Relaxed structures from a DFT study of Ge on Al's site in YAl3N4 (Cm)

They can include metastable forms and reference structures, such as a clean host or a free molecule. Learned potentials proposed many of the starting structures, and made any amorphous part.

A periodic cell (Al26GeN36Y9, net moment 1 μB), relaxed in DD-RSH-CAM:
72
Lattice="0 -9.8123 0 9.1326 0 5.0285 -8.6343 -4.9061 5.0669" pbc="T T T"
N 0.155 -8.137 1.281
N 0.149 -4.908 1.322
N 0.155 -1.679 1.282
Al 1.869 -8.155 2.012
Al 1.869 -1.657 2.012
Al 1.851 -4.905 2.068
Al -1.357 -8.131 2.349
Al -1.357 -1.688 2.35
Al -1.325 -4.91 2.438
N -1.234 -9.815 3.225
N 4.679 -8.19 3.443
N -1.213 -6.555 3.427
N -1.213 -3.263 3.427
N 4.68 -1.627 3.442
N 4.702 -4.908 3.453
N 1.293 -8.176 3.871
N 1.276 -4.904 3.949
N 1.294 -1.631 3.872
N -4.56 -9.81 4.004
N 7.142 -6.575 4.01
N -4.587 -6.528 3.98
N -4.587 -3.28 3.979
N 7.143 -3.233 4.009
Ge 0.345 -9.811 4.287
Al -5.461 -11.455 4.516
Al -5.462 -8.167 4.515
Al 6.288 -8.191 4.477
Al 0.385 -6.539 4.454
Al -5.494 -4.905 4.473
Al 6.298 -4.905 4.49
Al 0.385 -3.271 4.454
Al 6.288 -1.619 4.476
Y -2.596 -9.814 5.032
Y 3.2 -4.907 5.044
Y 3.191 -11.437 5.057
Y 3.189 -8.191 5.059
Y -2.675 -6.543 5.072
Y -2.676 -3.272 5.072
N -2.56 -11.43 6.403
N 3.344 -9.815 6.412
N -2.561 -8.198 6.403
N 3.359 -6.545 6.372
N -2.561 -4.907 6.41
N 3.359 -3.27 6.373
N -5.788 -11.441 6.539
N -5.788 -8.183 6.536
N 5.994 -8.174 6.498
N 0.107 -6.558 6.534
N -5.82 -4.906 6.498
N 6.02 -4.906 6.52
N 0.107 -3.253 6.535
N 5.994 -1.638 6.498
N 0.094 -9.811 7.101
Al 5.057 -9.812 7.149
Al 5.057 -6.536 7.133
Al 5.057 -3.275 7.133
Al -0.892 -11.433 7.236
Al -0.893 -8.19 7.235
Al -0.858 -4.905 7.159
Al -4.03 -11.444 7.528
Al -4.03 -8.187 7.528
Al 1.912 -6.549 7.518
Al -4.05 -4.908 7.512
Al 1.911 -3.268 7.518
Al 1.925 -9.815 7.617
N 2.096 -11.484 8.538
N 2.096 -8.146 8.537
N 2.023 -4.909 8.485
N -1.431 -4.904 9.029
Y 0.5 -11.418 10.026
Y 0.5 -8.21 10.026
Y 0.515 -4.907 10.081
